Relaxed crystal structures

Ce2Al7Sb10 (P-4m2), relaxed in PBE:
{"group": "P-4m2", "cell": {"a": 4.399, "c": 28.929}, "sites": [["Ce", "2g", 0, 0.5, 0.4162], ["Al", "1a", 0, 0, 0], ["Al", "2f", 0.5, 0.5, 0.1077], ["Al", "2e", 0, 0, 0.2154], ["Al", "2f", 0.5, 0.5, 0.3228], ["Sb", "2g", 0, 0.5, 0.0539], ["Sb", "2g", 0, 0.5, 0.8384], ["Sb", "2g", 0, 0.5, 0.2691], ["Sb", "2g", 0, 0.5, 0.6199], ["Sb", "1c", 0.5, 0.5, 0.5], ["Sb", "1d", 0, 0, 0.5]]}
